Relaxed structures: Fm-3m Cu(111) on R-3m SnSb2Te4(0001)

3 cells of Cu(111) on 1 of SnSb2Te4(0001), with [11-2] along [1-210]; the film is strained by −0.9% and −0.9% in the plane and +0.6% along its normal. The learned potential PET-MAD placed the film on the substrate, for up to three pairs of terminations. DFT then relaxed up to 6 Å on each side of the interface, with the rest of the substrate held and the rest of the film rigid, and the same atoms of each slab alone.

The interface (Cu18Sb4Sn2Te8), relaxed in r2SCAN+rVV10:
32
Lattice="4.3329 0 0 -2.1665 3.7524 0 0 0 51.2" pbc="T T F"
Te 2.168 1.255 6.745
Sb 0.004 0.007 8.41
Te -0.002 2.504 10.393
Sn 2.167 1.251 12.266
Te 0 0 14.147
Sb 0 2.502 16.122
Te 2.167 1.251 17.78
Te 0 0 20.856
Sb 0 2.502 22.514
Te 2.167 1.251 24.489
Sn 0 0 26.369
Te -0.001 2.492 28.255
Sb 2.131 1.262 30.203
Te 2.174 3.735 32.006
Cu 0.713 1.257 34.275
Cu 2.887 2.489 34.274
Cu 0.701 3.741 34.267
Cu 2.154 1.244 36.307
Cu -0.013 2.494 36.313
Cu 2.155 3.746 36.344
Cu 3.596 1.25 38.378
Cu 1.432 2.493 38.38
Cu -0.73 3.748 38.38
Cu 2.883 0.003 40.442
Cu 0.716 1.254 40.442
Cu 2.883 2.505 40.442
Cu 2.157 1.247 42.485
Cu -0.009 2.498 42.485
Cu 2.157 3.749 42.485
Cu 3.602 1.247 44.526
Cu 1.435 2.498 44.526
Cu -0.731 3.749 44.526

The strained slab of Fm-3m Cu(111) alone (Cu18), relaxed in r2SCAN+rVV10:
18
Lattice="4.3329 0 0 -2.1665 3.7524 0 0 0 24" pbc="T T F"
Cu 0.693 1.211 6.866
Cu 2.859 2.462 6.866
Cu 0.693 3.713 6.866
Cu 2.143 1.222 8.909
Cu -0.023 2.473 8.909
Cu 2.143 3.723 8.909
Cu 3.589 1.224 10.964
Cu 1.423 2.475 10.964
Cu -0.744 3.726 10.964
Cu 0.707 1.232 13.021
Cu 2.873 2.482 13.021
Cu 0.707 3.733 13.021
Cu 2.147 1.225 15.064
Cu -0.019 2.476 15.064
Cu 2.148 3.727 15.064
Cu 3.592 1.225 17.106
Cu 1.426 2.476 17.106
Cu -0.741 3.727 17.106
